Relaxed structures from a DFT study of atomic Al adsorbed on Rh(211)

They can include metastable forms and reference structures, such as a clean host or a free molecule. Learned potentials proposed many of the starting structures, and made any amorphous part.

A slab (AlRh72), relaxed in rev-vdW-DF2 with the first 36 atoms held:
73
Lattice="10.4379 0 0 -2.0876 10.227 0 0 0 22.5" pbc="T T F"
Rh 9.394 0.852 6
Rh 7.307 2.557 6
Rh 5.219 4.261 6
Rh 3.131 5.966 6
Rh 1.044 7.67 6
Rh -1.044 9.375 6
Rh 3.479 0 6.778
Rh 1.392 1.704 6.778
Rh -0.696 3.409 6.778
Rh 7.654 5.114 6.778
Rh 5.567 6.818 6.778
Rh 3.479 8.523 6.778
Rh 5.915 0.852 7.556
Rh 3.827 2.557 7.556
Rh 1.74 4.261 7.556
Rh -0.348 5.966 7.556
Rh 8.002 7.67 7.556
Rh 5.915 9.375 7.556
Rh 0 0 8.334
Rh 8.35 1.704 8.334
Rh 6.263 3.409 8.334
Rh 4.175 5.114 8.334
Rh 2.088 6.818 8.334
Rh 0 8.523 8.334
Rh 2.436 0.852 9.112
Rh 0.348 2.557 9.112
Rh 8.698 4.261 9.112
Rh 6.611 5.966 9.112
Rh 4.523 7.67 9.112
Rh 2.436 9.375 9.112
Rh 6.959 0 9.89
Rh 4.871 1.704 9.89
Rh 2.783 3.409 9.89
Rh 0.696 5.114 9.89
Rh -1.392 6.818 9.89
Rh 6.959 8.523 9.89
Rh 3.128 5.945 10.632
Rh 1.033 7.657 10.647
Rh -1.063 9.367 10.632
Rh 9.379 0.84 10.657
Rh 7.298 2.546 10.652
Rh 5.21 4.244 10.657
Rh 1.374 1.679 11.398
Rh 9.723 3.386 11.403
Rh 7.636 5.09 11.403
Rh 5.545 6.795 11.398
Rh 3.455 8.502 11.41
Rh 1.376 10.199 11.41
Rh 5.909 0.845 12.179
Rh 3.827 2.551 12.179
Rh 1.737 4.262 12.181
Rh -0.35 5.963 12.19
Rh 8.003 7.668 12.181
Rh 5.909 9.373 12.178
Rh 10.427 0.005 13.034
Rh 8.343 1.703 13.045
Rh 6.263 3.401 13.045
Rh 4.182 5.104 13.034
Rh 2.127 6.791 12.998
Rh -0.034 8.556 12.998
Rh 2.426 0.86 13.706
Rh 0.336 2.54 13.697
Rh 8.696 4.259 13.711
Rh 6.597 5.95 13.697
Rh 4.532 7.662 13.706
Rh 2.414 9.348 13.792
Rh 4.831 1.664 14.421
Rh 2.749 3.372 14.418
Rh 0.682 5.079 14.446
Rh 9.015 6.798 14.446
Rh 6.93 8.481 14.418
Rh 4.839 10.18 14.421
Al 0.957 7.563 15.037

A slab (AlRh72), relaxed in rev-vdW-DF2 with the first 36 atoms held:
73
Lattice="10.4379 0 0 -2.0876 10.227 0 0 0 22.5" pbc="T T F"
Rh 9.394 0.852 6
Rh 7.307 2.557 6
Rh 5.219 4.261 6
Rh 3.131 5.966 6
Rh 1.044 7.67 6
Rh -1.044 9.375 6
Rh 3.479 0 6.778
Rh 1.392 1.704 6.778
Rh -0.696 3.409 6.778
Rh 7.654 5.114 6.778
Rh 5.567 6.818 6.778
Rh 3.479 8.523 6.778
Rh 5.915 0.852 7.556
Rh 3.827 2.557 7.556
Rh 1.74 4.261 7.556
Rh -0.348 5.966 7.556
Rh 8.002 7.67 7.556
Rh 5.915 9.375 7.556
Rh 0 0 8.334
Rh 8.35 1.704 8.334
Rh 6.263 3.409 8.334
Rh 4.175 5.114 8.334
Rh 2.088 6.818 8.334
Rh 0 8.523 8.334
Rh 2.436 0.852 9.112
Rh 0.348 2.557 9.112
Rh 8.698 4.261 9.112
Rh 6.611 5.966 9.112
Rh 4.523 7.67 9.112
Rh 2.436 9.375 9.112
Rh 6.959 0 9.89
Rh 4.871 1.704 9.89
Rh 2.783 3.409 9.89
Rh 0.696 5.114 9.89
Rh -1.392 6.818 9.89
Rh 6.959 8.523 9.89
Rh 9.402 0.83 10.625
Rh 7.283 2.56 10.625
Rh 5.206 4.25 10.659
Rh 3.123 5.957 10.655
Rh 1.037 7.66 10.655
Rh -1.053 9.36 10.66
Rh 1.363 1.685 11.419
Rh 9.728 3.392 11.406
Rh 7.641 5.082 11.419
Rh 5.55 6.794 11.402
Rh 3.459 8.498 11.402
Rh 1.371 10.206 11.402
Rh 5.905 0.844 12.18
Rh 3.822 2.557 12.18
Rh 1.731 4.262 12.179
Rh -0.346 5.957 12.179
Rh 8.004 7.665 12.18
Rh 5.909 9.364 12.18
Rh 8.325 1.673 12.866
Rh 6.249 3.416 13.047
Rh 4.169 5.114 13.041
Rh 0.002 8.517 13.041
Rh -2.078 10.215 13.047
Rh 2.084 6.814 13.06
Rh 2.44 0.839 13.704
Rh 6.597 5.967 13.704
Rh 4.516 7.678 13.709
Rh 2.444 9.37 13.709
Rh 0.332 2.529 13.779
Rh 8.674 4.241 13.778
Rh 4.848 1.675 14.425
Rh 2.751 3.361 14.417
Rh 0.665 5.075 14.429
Rh 9.006 6.777 14.417
Rh 6.935 8.494 14.425
Rh 7.001 0.052 14.459
Al 8.607 2.021 15.179
